Relaxed surfaces of PtAlO2 (R-3m)

Miller indices refer to the conventional cell with roughly a = 2.9 Å, c = 17.8 Å. A slab's termination, or an adsorbate's site, needn't be the most stable one. Unless it was free, the lattice is the bulk crystal's, which may come from another functional.

A (01-12) slab (7 Al, 14 O and 7 Pt atoms), relaxed in r2SCAN:
28
Lattice="2.8253 0 0 0 6.2183 0 0 0 29.4577" pbc="T T F"
O 0 2.967 7.135
Al 1.413 2.022 7.715
Pt 0 4.926 7.694
O 0 0.744 8.116
O 1.413 2.326 9.54
Al 0 1.166 9.99
Pt 1.413 4.292 10.059
O 1.413 0.045 10.543
O 0 1.676 11.841
Al 1.413 0.548 12.37
Pt 0 3.645 12.383
O 0 5.62 12.906
O 1.413 1.039 14.197
Pt 1.413 3.009 14.729
Al 0 6.118 14.729
O 1.413 4.979 15.261
O 0 0.399 16.551
Pt 0 2.373 17.074
Al 1.413 5.471 17.088
O 0 4.342 17.617
O 1.413 5.973 18.914
Pt 1.413 1.726 19.399
Al 0 4.853 19.467
O 1.413 3.692 19.918
O 0 5.275 21.342
Al 1.413 3.997 21.743
Pt 0 1.092 21.764
O 0 3.051 22.323
